Relaxed structures from a DFT study of Cl on C's site next to interstitial F in SiC (P63mc)

They can include metastable forms and reference structures, such as a clean host or a free molecule. Learned potentials proposed many of the starting structures, and made any amorphous part.

A periodic cell (C199ClFSi200), relaxed in r2SCAN:
401
Lattice="15.3894 0 0 -7.6947 13.3276 0 0 0 20.1543" pbc="T T T"
Si 9.234 0 0.001
Si 12.312 0 0
Si 7.695 2.667 0
Si 10.773 2.667 -0.001
Si 9.233 5.334 0
Si -4.618 7.998 -0.002
Si 7.695 7.997 0
Si -6.156 10.661 -0.001
Si 3.079 10.662 0
Si 6.157 10.661 0
C 6.158 0.001 1.885
C 9.236 0.002 1.888
C 12.314 0.001 1.889
C -1.539 2.665 1.874
C 1.543 2.663 1.876
C 4.625 2.668 1.874
C 7.698 2.667 1.888
C 10.775 2.667 1.888
C -3.081 5.335 1.879
C 0 5.337 1.875
C 3.082 5.334 1.877
C 6.159 5.333 1.886
C 9.234 5.333 1.888
C -4.617 7.998 1.888
C -1.543 8.003 1.875
C 1.545 8.004 1.873
C 4.619 7.999 1.886
C 7.696 7.997 1.889
C -6.155 10.662 1.888
C -3.078 10.663 1.885
C 0.001 10.665 1.885
C 3.081 10.665 1.888
C 6.158 10.662 1.889
C -7.694 13.323 1.881
C -4.614 13.322 1.877
Si -0.002 1.773 2.495
Si 3.093 1.771 2.49
Si 6.16 1.778 2.513
Si 9.236 1.779 2.518
Si 12.314 1.779 2.512
Si -1.543 4.444 2.494
Si 1.543 4.446 2.496
Si 4.62 4.443 2.51
Si 7.696 4.444 2.518
Si 10.772 4.445 2.515
Si -3.077 7.111 2.513
Si 0.002 7.126 2.489
Si 3.079 7.112 2.511
Si 6.156 7.109 2.519
Si 9.235 7.11 2.519
Si -4.615 9.774 2.518
Si -1.538 9.777 2.513
Si 1.541 9.778 2.513
Si 4.618 9.774 2.519
Si 7.696 9.774 2.52
Si -6.154 12.439 2.514
Si -3.075 12.438 2.513
Si 0.002 12.441 2.515
Si 3.08 12.441 2.518
Si 6.157 12.438 2.517
C -0.002 1.769 4.385
C 3.107 1.763 4.371
C 6.165 1.777 4.408
C 9.239 1.779 4.414
C 12.315 1.78 4.414
C -1.547 4.445 4.382
C 1.539 4.444 4.386
C 4.622 4.44 4.402
C 7.697 4.444 4.413
C 10.77 4.443 4.41
C -3.075 7.111 4.411
C 0.003 7.144 4.368
C 3.078 7.113 4.404
C 6.156 7.109 4.415
C 9.235 7.109 4.415
C -4.615 9.775 4.414
C -1.538 9.782 4.406
C 1.543 9.784 4.406
C 4.618 9.776 4.414
C 7.696 9.774 4.416
C -6.153 12.44 4.413
C -3.071 12.437 4.408
C 0.004 12.445 4.408
C 3.082 12.444 4.414
C 6.156 12.438 4.414
Si 1.567 2.636 4.947
Si -0.013 5.376 4.946
Si 6.161 0.001 5.033
Si 9.236 0.003 5.036
Si 12.314 0.001 5.036
Si -1.534 2.67 5.006
Si 4.628 2.665 5.026
Si 7.7 2.667 5.035
Si 10.774 2.669 5.036
Si 3.084 5.334 5.022
Si 6.157 5.331 5.035
Si 9.233 5.332 5.037
Si 12.307 5.332 5.026
Si -4.614 7.998 5.039
Si -1.537 8.009 5.028
Si 1.542 8.009 5.029
Si 4.615 7.998 5.038
Si 7.695 7.996 5.039
Si -6.154 10.661 5.037
Si -3.074 10.663 5.035
Si 0.003 10.669 5.031
Si 3.079 10.667 5.036
Si 6.156 10.66 5.038
Si -4.606 13.324 5.025
Si 7.694 13.325 5.029
C 1.582 2.581 6.797
C -0.052 5.42 6.79
C 6.161 0.001 6.923
C 9.236 0.003 6.925
C 12.317 0.009 6.928
C -1.503 2.686 6.933
C 4.63 2.661 6.918
C 7.703 2.665 6.924
C 10.784 2.666 6.929
C 3.097 5.339 6.901
C 6.161 5.33 6.926
C 9.234 5.331 6.927
C 12.3 5.328 6.92
C -4.614 7.997 6.928
C -1.54 8.014 6.917
C 1.542 8.014 6.915
C 4.617 8.002 6.928
C 7.696 7.996 6.928
C -6.154 10.661 6.927
C -3.074 10.664 6.924
C 0.002 10.674 6.915
C 3.08 10.671 6.923
C 6.155 10.661 6.928
C -4.604 13.317 6.92
C 7.691 13.319 6.93
Si 0.101 3.623 7.237
Si 1.548 0.867 7.517
Si 3.081 3.545 7.536
Si -1.558 6.236 7.524
Si 1.537 6.232 7.545
Si 4.62 6.222 7.549
Si 4.627 0.888 7.553
Si 7.698 0.889 7.557
Si 10.771 0.888 7.558
Si 13.856 0.89 7.557
Si 6.162 3.553 7.554
Si 9.236 3.555 7.556
Si 12.319 3.559 7.557
Si 7.696 6.219 7.558
Si 10.769 6.22 7.559
Si -3.074 8.891 7.566
Si 0.005 8.901 7.553
Si 3.076 8.894 7.565
Si 6.155 8.883 7.559
Si 9.236 8.882 7.559
Si -4.609 11.543 7.554
Si 4.616 11.55 7.557
Si 7.694 11.541 7.558
Si -1.536 11.552 7.556
Si 1.539 11.554 7.557
F 1.277 4.308 8.318
C 1.546 0.86 9.438
C -1.584 6.227 9.415
C 4.628 6.221 9.45
C 0.002 8.93 9.439
C 13.81 0.822 9.464
C 4.627 0.88 9.455
C 7.692 0.889 9.455
C 10.759 0.879 9.459
C 3.154 3.528 9.478
C 12.258 3.539 9.467
C 6.173 3.555 9.453
C 9.216 3.555 9.454
C 7.698 6.219 9.454
C 10.773 6.214 9.454
C 1.613 6.317 9.454
C -3.074 8.892 9.459
C 3.087 8.91 9.459
C 6.159 8.882 9.454
C 9.236 8.88 9.454
C -4.614 11.538 9.451
C 4.609 11.529 9.454
C 7.694 11.544 9.455
C -1.542 11.556 9.453
C 1.538 11.556 9.454
Cl -0.195 3.431 9.692
Si 4.674 2.647 10.103
Si 7.692 2.663 10.081
Si 10.715 2.653 10.091
Si -3.081 5.334 10.085
Si 3.091 5.349 10.084
Si 6.16 5.335 10.077
Si 9.232 5.335 10.08
Si -4.607 7.998 10.077
Si -1.503 8.005 10.105
Si 1.526 8.049 10.119
Si 4.612 8.002 10.076
Si 7.696 7.994 10.077
Si -3.074 10.655 10.079
Si -0.004 10.676 10.078
Si 3.073 10.659 10.081
Si 6.152 10.652 10.079
Si 9.236 10.652 10.078
Si -4.589 13.295 10.079
Si -1.534 13.319 10.081
Si 1.526 13.32 10.084
Si 4.573 13.271 10.09
Si 7.688 13.305 10.09
Si 1.835 2.489 10.212
Si 13.478 2.432 10.262
Si 0.012 5.998 10.321
C 6.155 -0.001 11.972
C 1.555 2.642 12.009
C 4.632 2.658 11.988
C 7.69 2.663 11.971
C 10.751 2.658 11.982
C -0.006 5.304 12.035
C 3.075 5.331 11.972
C 6.155 5.329 11.967
C 9.231 5.328 11.968
C 12.311 5.328 11.971
C -1.575 8.023 11.994
C 1.567 8.034 12.005
C 4.619 7.995 11.966
C 7.693 7.994 11.966
C 10.766 7.993 11.967
C -3.082 10.668 11.969
C -0.004 10.664 11.973
C 3.075 10.667 11.973
C 6.152 10.658 11.968
C 9.232 10.658 11.967
C -4.614 13.32 11.97
C 1.531 13.326 11.974
C 4.598 13.312 11.981
C 7.69 13.32 11.972
C 13.786 2.621 12.053
Si -0.014 1.759 12.62
Si 3.11 1.755 12.632
Si 6.163 1.771 12.613
Si 9.217 1.772 12.61
Si -1.549 4.435 12.618
Si 1.538 4.443 12.611
Si 4.619 4.443 12.603
Si 7.692 4.441 12.6
Si 10.765 4.44 12.603
Si -3.084 7.118 12.606
Si -0.004 7.142 12.558
Si 3.079 7.121 12.607
Si 6.154 7.107 12.595
Si 9.231 7.107 12.595
Si -4.614 9.769 12.597
Si -1.55 9.78 12.609
Si 1.542 9.785 12.618
Si 4.608 9.769 12.599
Si 7.692 9.769 12.597
Si -6.154 12.429 12.602
Si -3.075 12.433 12.602
Si -0.005 12.435 12.603
Si 3.063 12.428 12.61
Si 6.145 12.427 12.605
Si 12.253 1.741 12.662
C -0.004 1.774 14.503
C 3.082 1.77 14.512
C 6.157 1.774 14.504
C 9.226 1.774 14.503
C 12.29 1.764 14.533
C -1.547 4.438 14.505
C 1.541 4.439 14.5
C 4.617 4.441 14.497
C 7.693 4.441 14.495
C 10.769 4.438 14.498
C -3.081 7.104 14.5
C -0.002 7.12 14.49
C 3.077 7.106 14.501
C 6.154 7.107 14.492
C 9.231 7.107 14.492
C -4.618 9.772 14.493
C -1.54 9.78 14.503
C 1.535 9.783 14.509
C 4.613 9.772 14.495
C 7.692 9.772 14.493
C -6.158 12.437 14.495
C -3.08 12.438 14.497
C -0.004 12.44 14.499
C 3.071 12.436 14.503
C 6.15 12.437 14.499
Si 1.539 2.666 15.123
Si 4.621 2.666 15.125
Si 7.692 2.666 15.124
Si 10.758 2.665 15.134
Si 13.842 2.664 15.127
Si -0.002 5.343 15.108
Si 3.078 5.332 15.12
Si 6.155 5.332 15.116
Si 9.231 5.331 15.117
Si 12.306 5.331 15.123
Si -1.536 7.997 15.114
Si 1.532 7.998 15.115
Si 4.615 7.995 15.117
Si 7.693 7.994 15.115
Si 10.771 7.994 15.116
Si -3.079 10.66 15.119
Si -0.003 10.665 15.125
Si 3.074 10.66 15.124
Si 6.152 10.657 15.118
Si 9.233 10.658 15.116
Si -4.616 13.32 15.125
Si -1.54 13.325 15.122
Si 1.533 13.325 15.124
Si 4.607 13.316 15.135
Si 7.692 13.322 15.122
C 6.154 -0.001 17.009
C 9.232 -0.001 17.011
C 1.538 2.664 17.007
C 4.617 2.666 17.009
C 7.694 2.666 17.01
C 10.767 2.666 17.016
C 13.847 2.663 17.01
C -0.001 5.332 17.001
C 3.078 5.331 17.007
C 6.155 5.332 17.005
C 9.232 5.331 17.006
C 12.308 5.33 17.009
C -1.542 7.998 17.006
C 1.539 7.998 17.007
C 4.617 7.997 17.006
C 7.694 7.996 17.004
C 10.77 7.997 17.005
C -3.08 10.662 17.007
C -0.002 10.664 17.012
C 3.078 10.662 17.011
C 6.154 10.66 17.006
C 9.232 10.66 17.004
C -4.618 13.325 17.009
C 4.614 13.322 17.017
C 7.693 13.325 17.007
Si 1.538 0.887 17.635
Si 4.616 0.887 17.636
Si 7.693 0.889 17.639
Si 10.77 0.887 17.642
Si 13.849 0.886 17.638
Si -0.001 3.557 17.632
Si 3.078 3.555 17.635
Si 6.156 3.556 17.637
Si 9.23 3.556 17.642
Si 12.308 3.555 17.638
Si -1.54 6.221 17.631
Si 1.538 6.221 17.631
Si 4.617 6.221 17.635
Si 7.694 6.22 17.635
Si 10.77 6.221 17.635
Si -3.08 8.885 17.633
Si -0.001 8.885 17.634
Si 3.078 8.885 17.635
Si 6.155 8.884 17.636
Si 9.232 8.884 17.635
Si -4.618 11.547 17.636
Si -1.541 11.55 17.638
Si 1.538 11.55 17.64
Si 4.616 11.546 17.642
Si 7.694 11.547 17.635
C 1.539 0.887 19.527
C 4.617 0.888 19.529
C 7.695 0.889 19.533
C 10.773 0.889 19.535
C 13.851 0.887 19.53
C 0 3.555 19.525
C 3.079 3.554 19.527
C 6.158 3.556 19.529
C 9.233 3.556 19.534
C 12.31 3.555 19.53
C -1.541 6.221 19.525
C 1.54 6.221 19.525
C 4.619 6.221 19.528
C 7.695 6.221 19.53
C 10.77 6.222 19.529
C -3.081 8.886 19.527
C 0 8.887 19.528
C 3.081 8.887 19.528
C 6.157 8.885 19.531
C 9.233 8.885 19.53
C -4.618 11.548 19.528
C 4.619 11.55 19.535
C 7.695 11.548 19.529
C -1.54 11.551 19.532
C 1.54 11.552 19.533
Si -1.54 2.666 20.144
Si 1.54 2.665 20.144
Si 4.62 2.667 20.145
Si -3.08 5.334 20.147
Si 0 5.334 20.143
Si 3.08 5.333 20.146
Si -1.542 8 20.144
Si 1.542 8 20.144
Si -7.694 13.324 20.148
Si -4.617 13.324 20.146
Si 6.156 0 20.152
Si 6.157 5.333 20.152
Si 4.618 7.998 20.152
Si -3.079 10.662 20.151
Si 0 10.663 20.152
